Relaxed structures: bilayer AuSe

The layers stand free in vacuum.

One layer alone (2 Au and 2 Se atoms), relaxed in r2SCAN+rVV10:
4
Lattice="3.6585 0 0 0 6.0934 0 0 0 21.6" pbc="T T F"
Se 1.829 0.888 11.592
Au 0 1.927 12.924
Au 1.829 4.974 12.923
Se 1.829 2.966 14.255
